Relaxed point defects in SmBS3 (Pna21)

Each is one defect in a periodic cell, named by the atoms that it adds and removes. Nearby atoms may have rearranged, and its site needn't be the most stable one. Unless it was free, the lattice is the bulk crystal's, which may come from another functional.

S in place of one Sm atom (B12S37Sm11, charge +1), loosely relaxed in r2SCAN:
60
Lattice="7.3896 -6.0803 0 0 -6.0803 8.8529 -7.3896 -6.0803 -8.8529" pbc="T T T"
S -1.716 -11.225 -7.056
S -2.345 -8.071 -6.3
S -6.234 -7.074 -6.318
Sm -0.922 -12.42 -4.571
Sm -4.603 -8.497 -4.622
Sm 2.859 -8.814 -4.493
S 0 -9.659 -4.354
Sm -0.835 -6.536 -4.421
S -3.699 -5.544 -4.411
S -3.769 -11.277 -4.284
B -4.976 -11.67 -3.023
B 2.618 -11.609 -2.965
B -1.05 -3.682 -3
B -1.109 -9.68 -2.933
S -2.137 -2.232 -2.772
S -2.172 -14.312 -2.746
S 1.421 -12.967 -2.713
S -2.284 -8.325 -2.668
S 1.581 -6.923 -2.737
S -1.296 -11.136 -1.86
S -5.157 -10.189 -1.926
S 2.494 -10.147 -1.887
S -1.326 -5.106 -1.903
S 0.513 -16.695 -0.631
Sm 0.941 -11.603 -0.099
Sm -2.989 -15.499 0.047
S -3.647 -12.767 0.034
Sm -2.819 -9.612 0.022
Sm 4.657 -9.414 -0.05
S 0.027 -8.517 0.017
S -3.798 -6.926 -0.01
S 3.68 -6.726 -0.028
Sm 0.8 -5.608 -0.041
S -0.052 -2.647 0.023
S 0.032 -14.768 0.094
B -2.531 -12.737 1.408
B 1.147 -8.543 1.421
B -2.706 -6.774 1.407
B 0.996 -2.427 1.445
B 1.234 -14.734 1.544
B 4.696 -6.612 1.462
S -1.387 -11.348 1.722
S 2.265 -9.96 1.718
S -1.633 -5.338 1.689
S 2.181 -3.812 1.746
S -5.16 -10.088 1.76
S 1.301 -13.217 2.501
S -2.411 -8.183 2.539
S 1.374 -7.103 2.518
S 4.956 -8.038 2.59
Sm -0.792 -6.64 4.239
S 0.054 -9.843 4.427
Sm 2.829 -8.795 4.367
S -0.008 -3.826 4.387
S 3.932 -11.482 4.614
B 6.26 -9.636 5.715
B 2.708 -11.595 5.94
S 1.437 -7.038 6.106
S 2.394 -10.145 6.995
S 6.199 -11.02 7.057

S in place of one Sm atom (B12S37Sm11, charge -1), loosely relaxed in r2SCAN:
60
Lattice="7.3896 -6.0803 0 0 -6.0803 8.8529 -7.3896 -6.0803 -8.8529" pbc="T T T"
S -1.668 -11.28 -7.073
S -6.108 -7.103 -6.324
S -2.331 -8.075 -6.246
Sm -0.852 -12.501 -4.583
Sm -4.576 -8.682 -4.621
S -3.658 -5.248 -4.487
S 0.056 -9.69 -4.388
Sm -0.857 -6.526 -4.446
S -3.75 -11.395 -4.292
Sm 2.915 -8.581 -4.27
B 2.67 -11.507 -3.046
B -1.058 -9.714 -2.981
B -1.054 -3.7 -2.953
S -2.188 -14.319 -2.855
B -4.889 -11.715 -2.936
S 1.58 -12.944 -2.796
S -2.27 -8.375 -2.706
S -2.067 -2.205 -2.67
S 1.444 -6.884 -2.597
S -1.199 -11.154 -1.884
S 2.477 -10.136 -1.845
S -1.361 -5.114 -1.848
S -5.081 -10.333 -1.722
S -6.273 -11.114 -0.179
Sm -2.718 -15.512 -0.127
S -0.086 -14.265 -0.104
Sm 0.957 -11.719 -0.064
S -3.506 -12.787 0.025
Sm -2.737 -9.671 -0.021
Sm 4.63 -9.412 -0.012
S -0.046 -8.422 0.038
S -3.765 -6.974 -0.016
S 3.622 -6.773 0.015
Sm 0.82 -5.554 0.02
S -0.033 -2.721 0.094
B 0.976 -14.558 1.295
B -2.448 -12.763 1.43
S -5.44 -10.058 1.372
B 1.061 -8.496 1.449
B -2.724 -6.819 1.441
B 1.113 -2.457 1.437
B 4.692 -6.629 1.465
S 2.186 -9.915 1.729
S -1.694 -5.355 1.742
S 2.346 -3.807 1.659
S -1.332 -11.346 1.763
S 1.351 -13.33 2.561
S -2.48 -8.226 2.579
S 4.963 -8.066 2.579
S 1.279 -7.085 2.581
Sm 2.809 -8.772 4.367
Sm -0.888 -6.431 4.381
S 0.043 -3.733 4.366
S 3.628 -11.647 4.452
S 0.044 -9.898 4.482
B 6.278 -9.708 5.765
B 2.599 -11.588 5.928
S 1.441 -7.058 6.097
S 6.054 -11.095 6.859
S 2.459 -10.143 7.001

S in place of one Sm atom (B12S37Sm11, charge -3), relaxed in r2SCAN:
60
Lattice="7.3896 -6.0803 0 0 -6.0803 8.8529 -7.3896 -6.0803 -8.8529" pbc="T T T"
S -1.86 -11.247 -6.723
S -2.335 -8.04 -6.236
S -6.084 -7.209 -6.209
Sm 2.778 -8.754 -4.553
Sm -0.803 -12.503 -4.498
Sm -4.529 -8.861 -4.486
Sm -0.835 -6.436 -4.486
S -3.615 -5.338 -4.456
S 0.052 -9.731 -4.378
S -3.734 -11.71 -4.243
B 2.693 -11.534 -3.023
B -1.045 -9.671 -2.957
B -1.073 -3.659 -2.992
B -4.911 -11.649 -2.866
S -1.99 -14.379 -2.77
S 1.593 -12.951 -2.767
S -2.206 -2.267 -2.755
S -2.165 -8.27 -2.722
S 1.583 -6.841 -2.717
S -5.011 -10.089 -1.954
S -1.252 -11.11 -1.868
S 2.483 -10.124 -1.878
S -1.275 -5.08 -1.873
S -0.418 -17.288 -0.655
Sm -2.536 -15.641 -0.059
Sm -3.026 -9.72 -0.052
S -0.005 -14.153 0.019
S -3.601 -12.823 0.018
Sm 0.904 -11.591 -0.031
Sm 4.67 -9.423 -0.03
S 0.009 -8.426 0.006
S -3.788 -6.907 -0.025
Sm 0.915 -5.561 -0.033
S 3.75 -6.752 0.075
S 0.025 -2.76 0.126
B 1.069 -14.464 1.432
B -2.525 -12.757 1.414
B 1.127 -8.466 1.398
B -2.697 -6.789 1.389
B 1.154 -2.507 1.492
B 4.716 -6.658 1.613
S 1.996 -15.98 1.728
S -1.467 -11.286 1.733
S 2.262 -9.851 1.728
S -1.617 -5.364 1.668
S 2.397 -3.849 1.698
S -2.458 -8.187 2.533
S 1.331 -7.045 2.524
S 1.337 -13.07 2.616
S 5.054 -8.157 2.611
Sm -0.847 -6.635 4.276
S 3.731 -11.372 4.398
Sm 2.887 -8.554 4.44
S 0.095 -3.951 4.376
S 0.051 -9.753 4.451
B 6.253 -9.831 5.642
B 2.666 -11.48 5.849
S 1.345 -6.979 6.143
S 5.697 -11.313 6.634
S 2.493 -10.088 7.004

S in place of one Sm atom (B12S37Sm11, charge -5), relaxed in r2SCAN:
60
Lattice="7.3896 -6.0803 0 0 -6.0803 8.8529 -7.3896 -6.0803 -8.8529" pbc="T T T"
S -1.985 -11.25 -6.53
S -2.315 -8.024 -6.253
S -5.973 -7.147 -6.304
Sm 2.825 -8.593 -4.552
Sm -0.69 -12.733 -4.513
Sm -4.495 -8.933 -4.481
Sm -0.886 -6.441 -4.474
S -3.557 -5.214 -4.483
S 0.14 -9.849 -4.398
S -3.785 -11.732 -4.179
B 2.769 -11.472 -3.05
B -0.975 -9.759 -3.003
B -1.019 -3.661 -3.005
S -2.154 -14.366 -2.841
S 1.732 -12.934 -2.782
B -4.981 -11.681 -2.833
S -2.055 -2.195 -2.785
S -2.114 -8.363 -2.739
S 1.415 -6.912 -2.621
S -1.197 -11.182 -1.894
S -5.081 -10.118 -1.916
S 2.536 -10.096 -1.869
S -1.313 -5.054 -1.853
S -0.325 -17.522 -0.228
Sm -2.377 -15.82 -0.05
S 0.039 -14.22 -0.073
Sm 0.949 -11.625 -0.059
Sm -3.015 -9.772 -0.087
Sm 4.709 -9.297 -0.099
S -3.583 -12.792 0.003
S -0.019 -8.457 0.026
S -3.785 -6.975 -0.032
Sm 0.891 -5.561 0.013
S 3.727 -6.654 0.09
S 0.077 -2.797 0.124
B 1.072 -14.505 1.382
B -2.501 -12.751 1.384
B 1.085 -8.465 1.435
B -2.69 -6.791 1.377
B 1.23 -2.494 1.468
S -1.7 -5.283 1.602
S -1.431 -11.284 1.696
S 2.261 -9.842 1.712
B 4.642 -6.627 1.669
S 2.446 -3.853 1.667
S 2.086 -15.937 1.753
S 1.235 -13.102 2.566
S 4.995 -8.176 2.564
S -2.368 -8.125 2.556
S 1.239 -7.048 2.556
Sm -0.99 -6.138 4.338
S 0.176 -3.562 4.282
S 3.556 -11.781 4.403
S 0.121 -9.908 4.465
Sm 2.855 -8.566 4.473
B 6.187 -9.821 5.516
B 2.579 -11.629 5.891
S 1.283 -7.011 6.133
S 6.066 -11.154 6.726
S 2.565 -10.193 6.987

S in place of one Sm atom (B12S37Sm11, charge -2, atomic moments summing to 0.7 μB), loosely relaxed in r2SCAN:
60
Lattice="7.3896 -6.0803 0 0 -6.0803 8.8529 -7.3896 -6.0803 -8.8529" pbc="T T T"
S -1.826 -11.279 -6.905
S -2.35 -8.049 -6.244
S -6.123 -7.199 -6.247
Sm -0.83 -12.471 -4.535
Sm -4.583 -8.795 -4.51
Sm 2.767 -8.78 -4.548
Sm -0.837 -6.456 -4.47
S -3.649 -5.392 -4.455
S -0.01 -9.694 -4.367
S -3.721 -11.6 -4.298
B 2.654 -11.555 -3.025
B -1.055 -3.675 -2.991
B -4.91 -11.649 -2.918
B -1.112 -9.671 -2.942
S -2.005 -14.353 -2.76
S 1.522 -12.949 -2.772
S -2.2 -2.29 -2.759
S -2.252 -8.286 -2.699
S 1.611 -6.837 -2.725
S -1.3 -11.11 -1.853
S -5.128 -10.15 -1.927
S 2.466 -10.13 -1.895
S -1.266 -5.111 -1.889
S -0.155 -17.239 -0.57
Sm -2.55 -15.464 -0.038
S -0.018 -14.099 0.028
S -3.629 -12.799 0.039
Sm 0.881 -11.524 -0.012
Sm -3.043 -9.684 -0.023
Sm 4.655 -9.504 -0.039
S 0.019 -8.465 0.022
S -3.799 -6.872 -0.013
S 3.705 -6.857 0.025
Sm 0.928 -5.582 -0.044
S 0.014 -2.776 0.091
B 1.059 -14.428 1.444
B -2.55 -12.733 1.441
B 1.145 -8.482 1.413
B -2.699 -6.787 1.396
B 4.698 -6.707 1.525
B 1.135 -2.509 1.459
S 1.959 -15.968 1.713
S -1.584 -5.39 1.679
S 2.402 -3.829 1.671
S -1.499 -11.269 1.762
S 2.273 -9.875 1.754
S -2.475 -8.199 2.529
S 1.351 -7.051 2.526
S 1.34 -13.055 2.638
S 5.064 -8.147 2.594
Sm -0.82 -6.687 4.282
Sm 2.915 -8.604 4.4
S 0.032 -3.951 4.361
S 3.856 -11.389 4.472
S 0.08 -9.767 4.46
B 6.262 -9.792 5.68
B 2.736 -11.502 5.883
S 1.412 -7.014 6.119
S 5.89 -11.302 6.775
S 2.558 -10.105 7.026

S in place of one Sm atom (B12S37Sm11, charge -4, atomic moments summing to 0.5 μB), loosely relaxed in r2SCAN:
60
Lattice="7.3896 -6.0803 0 0 -6.0803 8.8529 -7.3896 -6.0803 -8.8529" pbc="T T T"
S -1.928 -11.216 -6.62
S -2.332 -8.032 -6.226
S -6.039 -7.177 -6.236
Sm -0.772 -12.555 -4.497
Sm -4.52 -8.909 -4.476
Sm 2.826 -8.659 -4.539
Sm -0.849 -6.459 -4.468
S -3.586 -5.266 -4.461
S 0.096 -9.741 -4.359
S -3.736 -11.74 -4.194
B 2.728 -11.501 -3.033
B -1.015 -9.697 -2.953
B -1.046 -3.666 -3.004
S -2.033 -14.412 -2.863
B -4.951 -11.681 -2.855
S 1.645 -12.936 -2.777
S -2.126 -2.225 -2.773
S -2.165 -8.318 -2.706
S 1.532 -6.87 -2.658
S -1.224 -11.143 -1.87
S -5.073 -10.129 -1.926
S 2.511 -10.117 -1.858
S -1.294 -5.062 -1.854
S -0.371 -17.489 -0.38
Sm -2.448 -15.751 -0.083
Sm -3.032 -9.772 -0.063
Sm 4.693 -9.339 -0.068
S 0.025 -14.219 -0.024
S -3.575 -12.849 -0.004
Sm 0.935 -11.63 -0.043
S -0.012 -8.425 0.009
S -3.803 -6.979 -0.033
Sm 0.898 -5.552 -0.004
S 3.742 -6.671 0.086
S 0.057 -2.779 0.133
B 1.074 -14.5 1.417
B -2.509 -12.776 1.397
B 1.103 -8.46 1.402
B -2.708 -6.804 1.372
B 1.195 -2.493 1.49
B 4.686 -6.622 1.645
S -1.689 -5.327 1.625
S -1.447 -11.303 1.709
S 2.265 -9.836 1.7
S 2.437 -3.836 1.675
S 2.042 -15.974 1.768
S -2.403 -8.166 2.54
S 1.286 -7.043 2.533
S 1.296 -13.087 2.588
S 5.045 -8.149 2.578
Sm -0.916 -6.394 4.28
S 0.205 -3.85 4.26
S 3.648 -11.511 4.393
Sm 2.877 -8.576 4.441
S 0.083 -9.851 4.453
B 6.355 -9.832 5.59
B 2.639 -11.534 5.874
S 1.302 -7.009 6.113
S 5.967 -11.228 6.702
S 2.542 -10.123 7.008

S in place of one B atom (B11S37Sm12, charge +3), loosely relaxed in r2SCAN:
60
Lattice="7.3896 -6.0803 0 0 -6.0803 8.8529 -7.3896 -6.0803 -8.8529" pbc="T T T"
S -1.423 -11.307 -7.166
S -2.387 -8.086 -6.285
S -6.032 -7.141 -6.307
Sm -0.817 -12.568 -4.512
Sm -4.566 -8.808 -4.468
S -3.667 -11.523 -4.364
S 0.092 -9.812 -4.35
Sm 2.908 -8.648 -4.357
Sm -0.938 -6.359 -4.438
S -3.685 -5.346 -4.448
B -4.802 -11.595 -2.966
B 2.65 -11.528 -3
B -1.078 -9.708 -2.984
B -1.093 -3.612 -2.967
S -2.162 -14.372 -2.73
S 1.553 -12.962 -2.74
S -2.197 -8.297 -2.727
S 1.418 -6.902 -2.687
S -2.137 -2.144 -2.691
S -1.301 -11.157 -1.902
S 2.466 -10.117 -1.853
S -1.364 -5.037 -1.858
S -5.032 -10.176 -1.836
S -0.007 -14.353 -0.163
Sm -2.832 -15.639 -0.1
Sm -6.494 -11.983 -0.104
Sm 0.882 -11.583 -0.091
Sm -2.809 -9.574 -0.098
Sm 4.619 -9.363 -0.061
S -3.67 -12.803 0.004
S 0.005 -8.488 0.006
S 3.728 -6.641 0.004
Sm 0.836 -5.66 -0.041
S 0.045 -2.521 0.036
S -3.864 -6.93 0.073
B -2.588 -12.755 1.444
B 1.117 -8.523 1.422
B -2.67 -6.735 1.419
B 4.814 -6.621 1.44
B 1.131 -2.516 1.48
S -1.611 -5.276 1.637
S 0.605 -14.731 1.711
S -1.487 -11.321 1.702
S -5.267 -9.993 1.707
S 2.261 -9.913 1.697
S 2.248 -3.923 1.731
S 5.006 -8.055 2.549
S 1.31 -7.091 2.537
S 1.382 -13.059 2.605
S -2.397 -8.139 2.551
Sm -0.853 -6.445 4.314
S 3.622 -11.586 4.414
Sm 2.85 -8.724 4.362
S 0.011 -3.714 4.397
S 0.002 -9.767 4.455
B 6.323 -9.72 5.84
B 2.553 -11.587 5.866
S 1.492 -6.953 6.106
S 6.124 -11.122 6.979
S 2.405 -10.149 6.962

S in place of one B atom (B11S37Sm12, charge +1), loosely relaxed in r2SCAN:
60
Lattice="7.3896 -6.0803 0 0 -6.0803 8.8529 -7.3896 -6.0803 -8.8529" pbc="T T T"
S -1.426 -11.344 -7.167
S -2.399 -8.073 -6.264
S -6.031 -7.148 -6.273
Sm -0.804 -12.544 -4.491
Sm -4.563 -8.849 -4.464
Sm -0.958 -6.33 -4.463
S -3.646 -5.242 -4.463
S -3.643 -11.561 -4.379
S 0.104 -9.821 -4.358
Sm 2.848 -8.601 -4.396
B -4.752 -11.603 -2.963
B 2.682 -11.481 -3.019
B -1.054 -9.705 -2.99
B -1.072 -3.601 -2.958
S 1.618 -12.938 -2.751
S -2.129 -14.407 -2.744
S -2.174 -8.284 -2.746
S 1.416 -6.882 -2.674
S -2.146 -2.156 -2.676
S -1.312 -11.129 -1.88
S 2.458 -10.086 -1.856
S -4.995 -10.189 -1.837
S -1.332 -5.019 -1.842
S -0.128 -14.361 -0.196
Sm -2.824 -15.667 -0.096
Sm -6.458 -11.981 -0.089
Sm 0.893 -11.633 -0.123
Sm -2.802 -9.443 -0.113
S -3.714 -12.922 -0.023
Sm 4.594 -9.441 -0.043
S -0.007 -8.477 0.021
S -3.774 -6.781 0.016
S 3.706 -6.686 0.026
Sm 0.843 -5.675 -0.036
S 0.025 -2.491 0.058
B -2.638 -12.777 1.415
B -2.67 -6.687 1.433
B 4.808 -6.661 1.446
B 1.078 -8.522 1.455
B 1.123 -2.507 1.494
S -5.226 -9.964 1.629
S 0.513 -14.8 1.672
S -1.573 -11.317 1.654
S 2.208 -9.93 1.717
S -1.57 -5.258 1.692
S 2.228 -3.927 1.735
S -2.427 -8.114 2.543
S 1.254 -13.091 2.572
S 5.017 -8.083 2.563
S 1.308 -7.097 2.559
Sm -0.842 -6.477 4.334
S 3.649 -11.589 4.443
Sm 2.858 -8.738 4.358
S 0.054 -3.751 4.413
S 0.012 -9.738 4.456
B 2.567 -11.582 5.886
B 6.368 -9.754 5.851
S 1.526 -6.955 6.114
S 6.147 -11.151 6.99
S 2.409 -10.144 6.983

S in place of one B atom (B11S37Sm12, charge +2, atomic moments summing to 0.7 μB), loosely relaxed in r2SCAN:
60
Lattice="7.3896 -6.0803 0 0 -6.0803 8.8529 -7.3896 -6.0803 -8.8529" pbc="T T T"
S -1.416 -11.334 -7.159
S -2.388 -8.076 -6.267
S -6.025 -7.147 -6.283
Sm -0.801 -12.571 -4.499
Sm -4.564 -8.844 -4.464
Sm -0.96 -6.309 -4.466
S -3.669 -5.259 -4.46
S -3.649 -11.56 -4.372
S 0.106 -9.827 -4.356
Sm 2.884 -8.593 -4.381
B -4.765 -11.605 -2.96
B 2.66 -11.495 -3.02
B -1.065 -9.708 -2.994
B -1.094 -3.597 -2.954
S -2.176 -8.285 -2.752
S -2.13 -14.403 -2.734
S 1.594 -12.95 -2.75
S 1.401 -6.881 -2.684
S -2.152 -2.142 -2.67
S -1.308 -11.141 -1.896
S 2.445 -10.094 -1.86
S -5.006 -10.187 -1.836
S -1.356 -5.025 -1.848
S -0.079 -14.368 -0.169
Sm -2.829 -15.67 -0.096
Sm -6.464 -11.995 -0.099
Sm 0.871 -11.608 -0.114
Sm -2.793 -9.495 -0.118
S -3.694 -12.898 -0.017
Sm 4.602 -9.396 -0.045
S -0.004 -8.478 0.011
S -3.818 -6.842 0.039
S 3.714 -6.661 0.027
Sm 0.832 -5.659 -0.037
S 0.035 -2.512 0.054
B -2.618 -12.774 1.422
B 1.089 -8.523 1.44
B -2.666 -6.695 1.426
B 4.814 -6.644 1.45
B 1.131 -2.513 1.492
S 0.561 -14.776 1.699
S -1.547 -11.315 1.663
S -5.239 -9.976 1.654
S 2.224 -9.925 1.704
S -1.587 -5.257 1.676
S 2.242 -3.927 1.737
S -2.417 -8.116 2.538
S 1.306 -7.095 2.547
S 1.305 -13.069 2.57
S 5.018 -8.078 2.555
Sm -0.842 -6.479 4.334
S 3.638 -11.596 4.434
Sm 2.854 -8.727 4.362
S 0.042 -3.749 4.408
S -0.004 -9.726 4.462
B 2.557 -11.583 5.879
B 6.358 -9.752 5.851
S 1.514 -6.956 6.119
S 6.143 -11.15 6.99
S 2.408 -10.146 6.975

Sm in place of one S atom (B12S35Sm13, charge +1), loosely relaxed in r2SCAN:
60
Lattice="7.3896 -6.0803 0 0 -6.0803 8.8529 -7.3896 -6.0803 -8.8529" pbc="T T T"
S -1.569 -11.453 -7.232
S -2.56 -7.876 -6.279
S -6.04 -7.091 -6.234
Sm -0.458 -9.506 -5.79
Sm -4.541 -8.894 -4.458
S -3.655 -5.175 -4.456
S -3.66 -11.647 -4.374
Sm 2.941 -8.53 -4.363
Sm -0.966 -6.136 -4.443
Sm -0.807 -12.769 -4.292
B -0.766 -10.155 -3.324
S -1.816 -8.562 -3.2
B 2.654 -11.457 -3.034
B -4.744 -11.603 -2.944
B -1.097 -3.526 -2.875
S -2.238 -14.478 -2.687
S 1.706 -13 -2.745
S 1.418 -6.819 -2.691
S -2.173 -2.107 -2.562
S -1.142 -11.226 -1.892
S -4.912 -10.139 -1.856
S 2.343 -10.093 -1.868
S -1.346 -5.002 -1.828
Sm -2.653 -9.465 -0.191
Sm -2.88 -15.62 -0.1
S -3.684 -12.823 -0.109
Sm 0.941 -11.894 -0.113
Sm -6.446 -11.845 -0.058
S -0.027 -8.355 -0.053
S -0.13 -14.487 0.029
Sm 4.481 -9.542 -0.015
S -3.649 -6.756 -0.041
Sm 0.821 -5.64 -0.029
S 3.59 -6.8 0.055
S -0.018 -2.378 0.094
B -2.608 -12.644 1.297
B 1.082 -14.471 1.386
B 1.011 -8.512 1.416
B -2.607 -6.682 1.436
B 4.657 -6.8 1.482
B 1.095 -2.432 1.501
S -1.469 -11.27 1.605
S 2.059 -9.974 1.719
S -5.264 -9.868 1.737
S -1.55 -5.236 1.746
S 2.198 -3.872 1.745
S -2.406 -8.106 2.539
S 4.955 -8.172 2.602
S 1.255 -7.105 2.554
S 1.155 -13.24 2.762
Sm 2.79 -8.718 4.378
Sm -0.876 -6.497 4.382
S 3.712 -11.516 4.5
S -0.028 -9.576 4.522
S 0.03 -3.705 4.491
B 2.588 -11.536 5.911
B 6.325 -9.777 5.924
S 1.488 -6.902 6.172
S 2.359 -10.103 7.016
S 6.135 -11.165 7.066

Sm in place of one S atom (B12S35Sm13, charge +3), loosely relaxed in r2SCAN:
60
Lattice="7.3896 -6.0803 0 0 -6.0803 8.8529 -7.3896 -6.0803 -8.8529" pbc="T T T"
S -1.415 -11.422 -7.182
S -2.471 -7.98 -6.295
S -6.056 -7.128 -6.216
Sm -0.473 -9.57 -5.495
Sm -1.042 -6.106 -4.473
S -3.698 -5.21 -4.477
Sm -4.529 -8.72 -4.418
Sm -0.792 -12.987 -4.227
S -3.31 -11.332 -4.188
B -1.693 -10.493 -3.366
S -1.862 -8.566 -3.168
B 2.629 -11.441 -3.038
B -4.612 -11.493 -2.871
B -1.075 -3.537 -2.869
S 1.659 -12.949 -2.679
S 1.37 -6.868 -2.726
S -2.085 -2.068 -2.559
S 2.282 -9.999 -1.996
S -1.376 -11.398 -1.774
S -4.885 -10.099 -1.755
S -1.377 -5.011 -1.839
Sm -2.556 -9.353 -0.233
Sm -2.887 -15.773 -0.095
S -3.736 -13.046 -0.07
Sm -6.374 -11.925 -0.054
Sm 0.845 -11.692 -0.14
S -0.044 -14.384 0.02
Sm 4.506 -9.473 -0.021
S 0.072 -8.405 -0.017
S -3.74 -6.712 0.016
Sm 0.807 -5.632 -0.008
S 3.689 -6.669 0.082
S 0.008 -2.442 0.103
B -2.623 -12.735 1.274
B 1.055 -14.494 1.416
B -2.634 -6.622 1.441
B 1.106 -8.508 1.458
B 4.73 -6.713 1.532
B 1.11 -2.492 1.534
S -1.585 -11.291 1.615
S 2.148 -9.983 1.72
S -1.558 -5.194 1.76
S 2.204 -3.918 1.812
S 1.959 -16.008 1.882
S -2.352 -8.089 2.484
S 4.927 -8.117 2.636
S 1.355 -7.095 2.576
S 1.114 -13.256 2.796
Sm 2.767 -8.912 4.362
Sm -0.77 -6.484 4.357
Sm 3.109 -14.504 4.492
S 3.737 -11.631 4.532
S -0.037 -9.587 4.5
S 0.074 -3.693 4.525
B 2.563 -11.607 5.92
B 6.348 -9.832 5.944
S 1.686 -6.851 6.053
S 5.076 -8.54 6.177
S 2.329 -10.157 7.003
S 6.225 -11.233 7.066

Sm in place of one S atom (B12S35Sm13, charge +5), relaxed in r2SCAN:
60
Lattice="7.3896 -6.0803 0 0 -6.0803 8.8529 -7.3896 -6.0803 -8.8529" pbc="T T T"
S -1.619 -11.319 -7.41
S -2.499 -7.96 -6.372
S -6.12 -7.043 -6.434
Sm -0.922 -12.744 -4.801
Sm -1.16 -6.225 -4.792
S -0.384 -9.98 -4.524
Sm -4.709 -8.502 -4.464
S -3.885 -5.499 -4.42
S -3.301 -11.156 -4.152
B -1.866 -10.066 -3.319
B 2.39 -11.527 -3.021
B -0.726 -3.88 -2.969
B -4.655 -11.449 -2.907
S -2.27 -14.293 -2.8
S -2.458 -8.248 -2.847
S 1.252 -12.88 -2.69
S -1.905 -2.553 -2.663
Sm 0.162 -8.475 -2.27
S -0.823 -5.442 -1.995
S -5.174 -10.046 -1.888
S 2.382 -10.032 -1.923
S -1.293 -10.792 -1.619
S 3.67 -6.894 -0.472
S -3.745 -12.613 -0.067
Sm -6.55 -11.847 -0.13
Sm 4.671 -9.713 -0.105
Sm -3.073 -9.378 -0.065
Sm -2.76 -15.245 -0.048
Sm 0.822 -11.841 0.014
S -3.675 -6.531 0.033
S 0.131 -2.585 -0.042
S 0.001 -14.483 0.055
S 0.003 -8.089 0.305
Sm 0.961 -5.406 0.29
B 4.719 -6.648 1.058
B -2.693 -12.589 1.385
B 1.168 -2.494 1.437
B -2.603 -6.556 1.487
B 1.002 -14.612 1.552
S -1.579 -11.154 1.623
B 1.269 -8.423 1.576
S -5.292 -9.969 1.735
S 2.191 -9.974 1.664
S -1.512 -5.172 1.901
S 2.355 -3.794 1.903
S 4.813 -8.041 2.222
S -2.309 -8.065 2.476
S 1.594 -7.061 2.71
S 1.213 -13.243 2.757
Sm 3.131 -14.864 4.161
S 0.201 -9.85 4.351
Sm 2.864 -9.126 4.439
Sm -0.764 -6.59 4.398
S -0.069 -3.686 4.437
S 3.651 -12.179 5.058
B 6.158 -9.666 5.775
S 1.728 -6.877 6.035
B 3.938 -11.656 6.86
S 5.912 -11.151 6.906
S 2.688 -10.277 7.186

Sm in place of one S atom (B12S35Sm13, charge -1), loosely relaxed in r2SCAN:
60
Lattice="7.3896 -6.0803 0 0 -6.0803 8.8529 -7.3896 -6.0803 -8.8529" pbc="T T T"
S -1.727 -11.285 -7.18
S -2.517 -8.114 -6.339
S -6.177 -6.997 -6.3
Sm -0.973 -12.436 -4.517
Sm -0.815 -6.689 -4.516
S -3.767 -11.398 -4.416
S -0.171 -9.666 -4.414
Sm -4.634 -8.576 -4.441
Sm 2.629 -9.464 -4.34
S -3.505 -5.794 -4.305
S 1.782 -6.972 -3.158
B 2.57 -11.578 -3.04
B -4.812 -11.462 -2.953
B -0.943 -3.738 -3.014
B -1.195 -9.708 -2.918
S 1.304 -12.93 -2.81
S -2.097 -2.358 -2.781
S -2.195 -14.315 -2.736
S -2.234 -8.274 -2.617
S -1.427 -11.151 -1.864
S -1.126 -5.151 -1.867
S -5.028 -10.041 -1.832
S 2.53 -10.257 -1.721
Sm 0.771 -11.818 -0.199
Sm -2.899 -15.407 -0.079
Sm 4.7 -9.607 -0.097
S 3.657 -6.947 -0.067
Sm 0.975 -5.855 -0.078
S -0.247 -14.452 0
Sm -2.841 -9.525 0.027
S 0.052 -8.591 0.007
S -0.087 -2.11 -0.044
S -3.797 -12.617 0.084
Sm -6.613 -11.501 0.052
S -3.639 -6.779 0.069
B 0.867 -14.048 1.388
B -2.437 -6.719 1.43
B 4.695 -6.727 1.391
B 0.979 -2.307 1.376
B -2.666 -12.7 1.485
B 1.091 -8.639 1.473
S 2.039 -3.775 1.636
S 2.058 -15.544 1.718
S 2.201 -10.075 1.746
S -1.306 -5.286 1.668
S -1.463 -11.371 1.774
S 1.332 -7.184 2.545
S 4.962 -8.087 2.572
Sm 2.615 -12.811 2.709
S -2.329 -8.108 2.65
S 0.15 -9.915 4.41
Sm 2.834 -8.622 4.438
Sm -0.79 -6.482 4.419
S 4.035 -11.172 4.485
S 0.015 -3.718 4.475
B 2.79 -11.538 5.766
B 6.301 -9.684 5.887
S 1.513 -6.834 6.211
S 6.059 -11.085 7.037
S 2.401 -10.236 6.981

Sm in place of one S atom (B12S35Sm13, charge -3), loosely relaxed in r2SCAN:
60
Lattice="7.3896 -6.0803 0 0 -6.0803 8.8529 -7.3896 -6.0803 -8.8529" pbc="T T T"
S -1.571 -11.352 -7.133
S -6.22 -7.117 -6.256
S -2.451 -8.117 -6.207
Sm -1.027 -12.57 -4.453
S -3.687 -11.342 -4.409
S 0.066 -10.015 -4.392
Sm -4.648 -8.709 -4.412
Sm -1.088 -6.04 -4.396
Sm 3.25 -9.335 -4.28
S -3.9 -5.976 -4.274
S 1.655 -7.05 -3.562
B -1.478 -3.714 -3.267
B -1.053 -9.798 -3.01
B -4.696 -11.487 -2.922
B 2.434 -11.797 -2.838
S -2.01 -8.281 -2.75
S -2.22 -14.488 -2.705
S 1.219 -13.113 -2.588
S -2.282 -2.137 -2.623
S -1.495 -11.152 -1.856
S 2.405 -10.306 -1.805
S -4.914 -10.09 -1.752
S -1.265 -5.041 -1.846
Sm 0.569 -11.753 -0.094
Sm 4.67 -9.529 -0.083
Sm -2.71 -9.198 -0.056
Sm 0.837 -5.782 -0.108
S -0.026 -2.223 -0.065
S -0.342 -14.387 0.03
S 0.113 -8.576 -0.028
S 3.672 -6.755 -0.007
S -3.784 -6.681 0.008
S -3.834 -13.007 0.053
Sm -6.444 -11.686 0.056
B 0.879 -14.076 1.283
B -2.5 -6.639 1.327
B 4.736 -6.718 1.448
B 0.989 -2.409 1.403
B -2.743 -12.851 1.478
B 1.095 -8.581 1.49
S -1.332 -5.214 1.595
S -1.769 -11.31 1.736
S 2.164 -10.062 1.704
S 2.037 -3.871 1.687
S 2.038 -15.481 1.775
S 1.368 -7.161 2.547
Sm 2.608 -12.632 2.635
S 4.903 -8.131 2.565
S -2.379 -8.022 2.573
S 4.253 -11.312 4.464
S -0.014 -9.472 4.455
Sm 2.719 -9.02 4.498
Sm -0.713 -6.618 4.501
S 0.068 -3.792 4.493
B 2.63 -11.516 5.372
B 6.341 -9.791 5.904
S 1.68 -6.874 6.23
S 2.353 -10.394 6.886
S 6.224 -11.168 7.104
Sm 4.413 -9.666 8.753
